Relaxed structures: CoAl(110) on Ti-ended Ti2AlN(0001) (211 MAX structure)

The metal film is strained to fit the substrate, and the learned potential PET-MAD placed it. DFT then relaxed the substrate's upper half and the film's two nearest planes, with the rest of the film rigid.

The substrate's slab alone (22 Al, 22 N and 44 Ti atoms), relaxed in r2SCAN+rVV10:
88
Lattice="0 5.1458 0 -16.3401 -2.5729 0 0 0 30.5698" pbc="T T F"
Al -13.369 -0.858 5.5
Al -10.398 -0.858 5.5
Al -7.427 -0.858 5.5
Al -14.855 1.715 5.5
Al -11.884 1.715 5.5
Al -8.913 1.715 5.5
Al -5.942 1.715 5.5
Al -2.971 1.715 5.5
Al 0 1.715 5.5
Al -4.456 4.288 5.5
Al -1.485 4.288 5.5
Ti -14.855 -1.715 7.725
Ti -11.884 -1.715 7.725
Ti -13.369 0.858 7.725
Ti -10.398 0.858 7.725
Ti -7.427 0.858 7.725
Ti -4.456 0.858 7.725
Ti -1.485 0.858 7.725
Ti -8.913 3.431 7.725
Ti -5.942 3.43 7.725
Ti -2.971 3.431 7.725
Ti 0 3.431 7.725
N -14.854 0 8.906
N -11.884 0 8.906
N -8.913 0 8.906
N -5.942 0 8.906
N -2.971 0 8.906
N 0 0 8.906
N -13.369 2.573 8.906
N -10.398 2.573 8.906
N -7.427 2.573 8.906
N -4.456 2.573 8.906
N -1.485 2.573 8.906
Ti -13.369 -0.858 10.068
Ti -10.398 -0.858 10.068
Ti -7.427 -0.858 10.068
Ti -14.855 1.715 10.068
Ti -11.884 1.715 10.068
Ti -8.913 1.715 10.068
Ti -5.942 1.715 10.068
Ti -2.971 1.715 10.068
Ti 0 1.715 10.068
Ti -4.456 4.288 10.068
Ti -1.486 4.288 10.068
Al -14.855 -1.715 12.303
Al -11.884 -1.715 12.303
Al -13.369 0.858 12.303
Al -10.398 0.858 12.303
Al -7.427 0.858 12.303
Al -4.456 0.858 12.303
Al -1.485 0.858 12.303
Al -8.913 3.431 12.303
Al -5.942 3.431 12.303
Al -2.971 3.431 12.303
Al 0 3.431 12.303
Ti -13.371 -0.859 14.547
Ti -10.4 -0.859 14.547
Ti -7.429 -0.859 14.547
Ti -14.857 1.714 14.547
Ti -11.886 1.714 14.547
Ti -8.915 1.714 14.547
Ti -5.944 1.714 14.547
Ti -2.973 1.714 14.547
Ti -0.002 1.714 14.547
Ti -4.458 4.287 14.547
Ti -1.487 4.287 14.547
N -14.857 -0.002 15.709
N -11.886 -0.002 15.709
N -8.915 -0.002 15.709
N -5.944 -0.002 15.709
N -2.973 -0.002 15.709
N -13.371 2.571 15.709
N -10.4 2.571 15.709
N -7.429 2.571 15.709
N -4.459 2.571 15.709
N -1.488 2.571 15.709
N -0.002 5.144 15.709
Ti -14.857 -1.717 16.838
Ti -11.886 -1.717 16.838
Ti -13.371 0.856 16.838
Ti -10.4 0.856 16.838
Ti -7.429 0.856 16.838
Ti -4.458 0.856 16.838
Ti -1.487 0.856 16.838
Ti -8.915 3.429 16.838
Ti -5.944 3.429 16.838
Ti -2.973 3.429 16.838
Ti -0.002 3.429 16.838

The strained film alone (28 Al and 28 Co atoms), relaxed in r2SCAN+rVV10:
56
Lattice="0 5.1458 0 -16.3401 -2.5729 0 0 0 30.5698" pbc="T T F"
Al -12.577 -1.273 19.147
Al -10.243 0.564 19.147
Al -3.24 0.932 19.147
Al -14.912 2.035 19.147
Al -7.909 2.402 19.147
Al -0.906 2.77 19.147
Al -5.574 4.24 19.147
Co -14.912 -0.541 19.278
Co -7.909 -0.174 19.278
Co -0.906 0.194 19.278
Co -12.578 1.297 19.278
Co -5.575 1.664 19.278
Co -10.243 3.134 19.278
Co -3.24 3.502 19.278
Al -16.08 -1.459 21.145
Al -9.077 -1.091 21.145
Al -13.746 0.379 21.145
Al -6.743 0.746 21.145
Al -11.412 2.217 21.145
Al -4.409 2.584 21.145
Al -2.074 4.422 21.145
Co -11.411 -0.356 21.182
Co -4.408 0.011 21.182
Co -16.08 1.114 21.182
Co -9.077 1.482 21.182
Co -2.074 1.849 21.182
Co -13.746 2.952 21.182
Co -6.743 3.319 21.182
Al -12.578 -1.276 23.106
Co -14.913 -0.541 23.106
Co -7.91 -0.173 23.106
Co -0.907 0.194 23.106
Al -10.244 0.562 23.106
Al -3.241 0.93 23.106
Co -12.578 1.297 23.106
Co -5.575 1.665 23.106
Al -14.913 2.032 23.106
Al -7.91 2.4 23.106
Al -0.907 2.767 23.106
Co -10.244 3.135 23.106
Co -3.241 3.502 23.106
Al -5.575 4.237 23.106
Al -16.08 -1.46 25.098
Al -9.077 -1.092 25.098
Co -11.411 -0.357 25.098
Co -4.408 0.011 25.098
Al -13.746 0.378 25.098
Al -6.743 0.746 25.098
Co -16.08 1.113 25.098
Co -9.077 1.481 25.098
Co -2.074 1.848 25.098
Al -11.411 2.216 25.098
Al -4.408 2.583 25.098
Co -13.746 2.951 25.098
Co -6.743 3.319 25.098
Al -2.074 4.421 25.098
